Relaxed structures from a DFT study of SiCH3 adsorbed on Mo/Si-terminated tetragonal MoSi2(110)

They can include metastable forms and reference structures, such as a clean host or a free molecule. Learned potentials proposed many of the starting structures, and made any amorphous part.

A slab (CH3Mo28Si57), relaxed in rev-vdW-DF2 with the first 42 atoms held:
89
Lattice="12.0174 0 0 -6.0044 10.4182 0 0 0 25" pbc="T T F"
Si 10.746 0.245 6
Mo 8.155 0.744 6
Si 5.564 1.243 6
Si 3.021 1.733 6
Mo 0.43 2.232 6
Si 9.857 2.732 6
Si 7.314 3.222 6
Mo 4.723 3.721 6
Si 2.132 4.22 6
Si -0.411 4.71 6
Mo -3.002 5.209 6
Si 6.424 5.708 6
Si 3.881 6.198 6
Mo 1.29 6.697 6
Si -1.301 7.197 6
Si -3.844 7.686 6
Mo 5.583 8.186 6
Si 2.992 8.685 6
Si 0.449 9.175 6
Mo -2.142 9.674 6
Si -4.733 10.173 6
Mo 0 0 8.274
Si 9.426 0.499 8.274
Si 6.884 0.989 8.274
Mo 4.293 1.488 8.274
Si 1.702 1.988 8.274
Si -0.841 2.477 8.274
Mo 8.585 2.977 8.274
Si 5.994 3.476 8.274
Si 3.451 3.966 8.274
Mo 0.86 4.465 8.274
Si -1.731 4.964 8.274
Si 7.744 5.454 8.274
Mo 5.153 5.953 8.274
Si 2.562 6.452 8.274
Si 0.019 6.942 8.274
Mo -2.572 7.441 8.274
Si 6.854 7.941 8.274
Si 4.312 8.431 8.274
Mo 1.721 8.93 8.274
Si -0.871 9.429 8.274
Si -3.413 9.919 8.274
Si 10.765 0.24 10.537
Si 5.545 1.249 10.537
Mo 0.431 2.24 10.511
Mo 4.718 3.728 10.51
Mo -3.001 5.217 10.499
Mo 1.289 6.69 10.5
Mo 5.588 8.178 10.51
Mo -2.142 9.667 10.511
Mo 8.155 0.744 10.592
Si 3.004 1.738 10.552
Si 9.855 2.737 10.601
Si 7.316 3.228 10.6
Si 2.132 4.224 10.567
Si -0.417 4.712 10.562
Si 6.428 5.704 10.562
Si 3.878 6.202 10.562
Si -1.295 7.195 10.562
Si -3.843 7.682 10.567
Si 2.989 8.678 10.599
Si 0.451 9.17 10.6
Si -4.716 10.168 10.552
Mo 4.246 1.5 12.691
Mo 0.858 4.494 12.712
Mo 5.153 5.953 12.711
Mo -2.57 7.413 12.712
Mo -5.958 10.405 12.691
Si 9.611 0.457 12.824
Si 6.696 1.023 12.824
Si 1.662 1.999 12.83
Mo 8.584 2.973 12.787
Si 5.934 3.486 12.843
Si 3.465 3.97 12.816
Si -1.762 4.939 12.796
Si 7.767 5.428 12.798
Si 2.538 6.478 12.799
Si 0.05 6.967 12.796
Si 6.841 7.935 12.815
Si 4.372 8.419 12.842
Mo 1.722 8.935 12.786
Si -3.375 9.907 12.83
Si -0.784 2.474 12.856
Si -0.929 9.43 12.855
Si 8.157 0.763 14.529
C 8.157 0.772 16.417
H 9.178 0.959 16.781
H 7.501 1.574 16.784
H 1.802 10.227 16.811

A slab (CH3Mo28Si57), relaxed in rev-vdW-DF2 with the first 42 atoms held:
89
Lattice="12.0174 0 0 -6.0044 10.4182 0 0 0 25" pbc="T T F"
Si 10.746 0.245 6
Mo 8.155 0.744 6
Si 5.564 1.243 6
Si 3.021 1.733 6
Mo 0.43 2.232 6
Si 9.857 2.732 6
Si 7.314 3.222 6
Mo 4.723 3.721 6
Si 2.132 4.22 6
Si -0.411 4.71 6
Mo -3.002 5.209 6
Si 6.424 5.708 6
Si 3.881 6.198 6
Mo 1.29 6.697 6
Si -1.301 7.197 6
Si -3.844 7.686 6
Mo 5.583 8.186 6
Si 2.992 8.685 6
Si 0.449 9.175 6
Mo -2.142 9.674 6
Si -4.733 10.173 6
Mo 0 0 8.274
Si 9.426 0.499 8.274
Si 6.884 0.989 8.274
Mo 4.293 1.488 8.274
Si 1.702 1.988 8.274
Si -0.841 2.477 8.274
Mo 8.585 2.977 8.274
Si 5.994 3.476 8.274
Si 3.451 3.966 8.274
Mo 0.86 4.465 8.274
Si -1.731 4.964 8.274
Si 7.744 5.454 8.274
Mo 5.153 5.953 8.274
Si 2.562 6.452 8.274
Si 0.019 6.942 8.274
Mo -2.572 7.441 8.274
Si 6.854 7.941 8.274
Si 4.312 8.431 8.274
Mo 1.721 8.93 8.274
Si -0.871 9.429 8.274
Si -3.413 9.919 8.274
Mo 8.152 0.749 10.54
Mo 0.425 2.236 10.521
Si 7.304 3.235 10.548
Mo 4.716 3.701 10.497
Mo -2.996 5.229 10.497
Si 6.434 5.694 10.548
Mo 1.295 6.695 10.521
Mo 5.586 8.182 10.541
Mo -2.142 9.674 10.504
Si 10.74 0.24 10.61
Si 5.567 1.234 10.573
Si 3.012 1.726 10.557
Si 9.857 2.753 10.558
Si 2.131 4.209 10.563
Si -0.41 4.721 10.563
Si 3.881 6.176 10.559
Si -1.292 7.204 10.557
Si -3.847 7.696 10.574
Si 2.999 8.69 10.61
Si 0.459 9.176 10.578
Si -4.742 10.172 10.578
Mo 4.268 1.453 12.709
Mo 8.551 3.063 12.693
Mo 0.86 4.465 12.711
Mo 5.187 5.865 12.693
Mo -2.548 7.477 12.709
Mo 11.969 0.029 12.79
Si 9.39 0.764 12.848
Si 1.662 1.963 12.824
Si -0.823 2.528 12.84
Si 5.962 3.404 12.801
Si 3.478 3.935 12.803
Si -1.758 4.994 12.803
Si 7.776 5.525 12.801
Si 2.542 6.402 12.841
Si 0.059 6.968 12.824
Mo 1.769 8.904 12.789
Si -0.862 9.425 12.797
Si -3.422 9.923 12.796
Si 6.882 1.015 12.878
Si 6.856 7.915 12.88
Si 4.346 8.162 12.851
Si 3.875 9.674 14.449
C 3.861 9.676 16.338
H 9.544 0.248 16.693
H 3.162 8.916 16.714
H 4.87 9.469 16.722
